Relaxed structures: Im-3m Li(111) on R-3m Y2C(0001)

7 cells of Li(111) on 13 of Y2C(0001), with [3-1-2] along [52-70]; the film is strained by +0.1% and +0.1% in the plane and +0.0% along its normal. The learned potential PET-MAD placed the film on the substrate, for up to three pairs of terminations. DFT then relaxed up to 6 Å on each side of the interface, with the rest of the substrate held and the rest of the film rigid, and the same atoms of each slab alone.

The interface (C26Li84Y52), relaxed in r2SCAN+rVV10:
162
Lattice="-3.6102 12.506 0 -9.0255 -9.3795 0 0 0 35.84" pbc="T T F"
Y -9.008 -7.283 6.945
Y -7.203 -4.156 6.945
Y -9.008 -1.03 6.945
Y -5.398 -1.03 6.945
Y -1.788 -1.03 6.945
Y -10.813 2.097 6.945
Y -7.203 2.097 6.945
Y -3.593 2.097 6.945
Y -9.008 5.223 6.945
Y -5.398 5.223 6.945
Y -1.788 5.223 6.945
Y -7.203 8.35 6.945
Y -3.593 8.35 6.945
C -9.011 -5.197 8.239
C -5.401 -5.197 8.239
C -10.816 -2.07 8.239
C -7.206 -2.07 8.239
C -3.596 -2.07 8.239
C -9.011 1.056 8.239
C -5.401 1.056 8.239
C -1.791 1.056 8.239
C -10.816 4.183 8.239
C -7.206 4.183 8.239
C -3.596 4.183 8.239
C -5.401 7.309 8.239
C -3.596 10.436 8.239
Y -7.201 -6.24 9.623
Y -9.006 -3.114 9.623
Y -5.396 -3.114 9.623
Y -10.811 0.013 9.623
Y -7.201 0.013 9.623
Y -3.59 0.013 9.623
Y -12.616 3.139 9.623
Y -9.006 3.139 9.623
Y -5.396 3.139 9.623
Y -1.785 3.139 9.623
Y -7.201 6.266 9.623
Y -3.59 6.266 9.623
Y -5.396 9.392 9.623
Y -9.045 1.031 12.934
Y -5.423 1.034 12.947
Y -7.219 4.177 12.928
Y -5.442 -5.207 12.998
Y -10.832 -2.107 13.027
Y -7.254 -2.11 13.008
Y -3.63 -2.088 12.983
Y -1.812 1.065 13.015
Y -10.856 4.198 12.978
Y -3.591 4.168 13.016
Y -5.405 7.287 12.983
Y -3.623 10.429 12.976
Y -9.043 -5.207 13.068
C -7.239 -0.002 14.327
C -9.038 3.128 14.304
C -5.43 3.123 14.325
C -7.227 6.247 14.339
C -7.228 -6.255 14.405
C -9.039 -3.125 14.428
C -5.428 -3.13 14.378
C -10.84 0.004 14.352
C -3.632 -0.001 14.357
C -0.015 0.005 14.371
C -1.821 3.123 14.43
C -3.621 6.251 14.395
C -5.427 9.382 14.359
Y -10.822 2.098 15.62
Y -7.248 2.088 15.57
Y -8.994 5.185 15.636
Y -9.014 -7.324 15.748
Y -9.043 -0.989 15.685
Y -5.445 -1.024 15.652
Y -1.825 -1.049 15.666
Y -3.672 2.052 15.681
Y -5.449 5.183 15.654
Y -7.217 8.326 15.654
Y -3.629 8.36 15.675
Y -7.203 -4.161 15.752
Y -1.844 5.209 15.786
Li -6.512 -6.451 18.415
Li -8.944 -2.724 18.384
Li -4.09 -2.24 18.42
Li -12.131 1.419 18.434
Li -2.068 2.521 18.415
Li -4.754 6.662 18.434
Li -6.84 1.924 18.522
Li -9.562 3.149 18.64
Li -6.753 -0.918 18.746
Li -4.654 3.706 18.714
Li -11.356 -1.3 18.797
Li -1.952 -0.312 18.845
Li -7.561 7.363 18.793
Li -8.906 -5.361 18.946
Li -9.239 0.388 19.485
Li -4.42 0.768 19.536
Li -7.27 4.706 19.48
Li -8.55 -8.281 19.569
Li -6.414 -3.715 19.624
Li -2.412 5.281 19.658
Li -5.227 9.229 19.655
Li -9.062 -2.498 21.106
Li -4.134 -1.988 21.146
Li -11.836 1.407 21.138
Li -2.055 2.359 21.131
Li -9.793 5.948 21.114
Li -5.061 6.355 21.133
Li -6.985 1.955 21.184
Li -6.738 -0.871 21.72
Li -9.567 3.12 21.691
Li -4.639 3.549 21.705
Li -2.679 7.961 21.738
Li -8.765 -5.348 21.797
Li -1.751 -0.464 21.773
Li -7.547 7.669 21.758
Li -8.505 -8.192 22.801
Li -6.481 -3.691 22.812
Li -9.326 0.283 22.777
Li -4.395 0.739 22.797
Li -7.255 4.762 22.78
Li -2.348 5.182 22.819
Li -5.196 9.224 22.828
Li -9.053 -2.537 23.998
Li -4.154 -2.09 23.998
Li -11.89 1.483 23.998
Li -6.99 1.93 23.998
Li -2.091 2.377 23.998
Li -9.827 5.95 23.998
Li -4.927 6.396 23.998
Li -8.796 -5.359 24.87
Li -6.733 -0.893 24.87
Li -1.833 -0.446 24.87
Li -9.569 3.127 24.87
Li -4.67 3.574 24.87
Li -7.506 7.593 24.87
Li -2.607 8.04 24.87
Li -8.541 -8.185 26.001
Li -6.478 -3.719 26.001
Li -9.314 0.301 26.001
Li -4.415 0.748 26.001
Li -7.251 4.767 26.001
Li -2.352 5.214 26.001
Li -5.188 9.234 26.001
Li -9.057 -2.529 27.029
Li -4.157 -2.083 27.029
Li -11.893 1.49 27.029
Li -6.994 1.937 27.029
Li -2.094 2.384 27.029
Li -9.83 5.957 27.029
Li -4.931 6.403 27.029
Li -8.804 -5.353 27.686
Li -6.741 -0.887 27.686
Li -1.841 -0.44 27.686
Li -9.577 3.133 27.686
Li -4.678 3.58 27.686
Li -7.514 7.6 27.686
Li -2.615 8.046 27.686
Li -8.547 -8.182 29.021
Li -6.484 -3.715 29.021
Li -9.32 0.304 29.021
Li -4.421 0.751 29.021
Li -7.257 4.771 29.021
Li -2.358 5.218 29.021
Li -5.194 9.237 29.021

The strained slab of Im-3m Li(111) alone (Li84), relaxed in r2SCAN+rVV10:
84
Lattice="-3.6102 12.506 0 -9.0255 -9.3795 0 0 0 25.6" pbc="T T F"
Li -9.043 -2.527 7.249
Li -4.188 -2.07 7.262
Li -11.847 1.488 7.258
Li -6.992 1.922 7.258
Li -2.101 2.413 7.251
Li -9.805 5.981 7.258
Li -4.938 6.356 7.27
Li -8.799 -5.352 8.543
Li -1.815 -0.432 8.511
Li -9.549 3.149 8.546
Li -2.604 8.024 8.533
Li -6.751 -0.887 8.565
Li -4.677 3.542 8.563
Li -7.487 7.605 8.552
Li -8.523 -8.181 9.213
Li -6.474 -3.718 9.215
Li -9.324 0.305 9.218
Li -4.413 0.718 9.221
Li -7.232 4.771 9.226
Li -2.356 5.205 9.204
Li -5.169 9.243 9.205
Li -9.059 -2.537 10.293
Li -4.147 -2.098 10.296
Li -11.887 1.494 10.29
Li -6.993 1.927 10.304
Li -2.086 2.372 10.294
Li -9.817 5.957 10.296
Li -4.923 6.412 10.309
Li -8.791 -5.372 11.364
Li -6.731 -0.916 11.379
Li -1.832 -0.465 11.356
Li -9.575 3.127 11.371
Li -4.662 3.567 11.374
Li -7.508 7.582 11.373
Li -2.6 8.043 11.364
Li -8.542 -8.197 12.265
Li -6.471 -3.741 12.263
Li -9.302 0.29 12.264
Li -4.409 0.733 12.259
Li -7.245 4.75 12.263
Li -2.341 5.2 12.254
Li -5.186 9.217 12.255
Li -9.05 -2.547 13.327
Li -4.15 -2.1 13.327
Li -11.886 1.473 13.327
Li -6.987 1.92 13.327
Li -2.087 2.367 13.327
Li -9.823 5.94 13.327
Li -4.924 6.386 13.327
Li -8.792 -5.369 14.2
Li -6.729 -0.903 14.2
Li -1.829 -0.456 14.2
Li -9.565 3.117 14.2
Li -4.666 3.564 14.2
Li -7.503 7.583 14.2
Li -2.603 8.03 14.2
Li -8.537 -8.195 15.33
Li -6.474 -3.729 15.33
Li -9.31 0.291 15.33
Li -4.411 0.738 15.33
Li -7.247 4.757 15.33
Li -2.348 5.204 15.33
Li -5.184 9.224 15.33
Li -9.053 -2.539 16.358
Li -4.154 -2.093 16.358
Li -11.89 1.48 16.358
Li -6.99 1.927 16.358
Li -2.091 2.374 16.358
Li -9.827 5.947 16.358
Li -4.927 6.393 16.358
Li -8.8 -5.363 17.016
Li -6.737 -0.897 17.016
Li -1.837 -0.45 17.016
Li -9.574 3.123 17.016
Li -4.674 3.57 17.016
Li -7.511 7.59 17.016
Li -2.611 8.036 17.016
Li -8.543 -8.192 18.351
Li -6.48 -3.725 18.351
Li -9.317 0.294 18.351
Li -4.417 0.741 18.351
Li -7.254 4.761 18.351
Li -2.354 5.207 18.351
Li -5.191 9.227 18.351
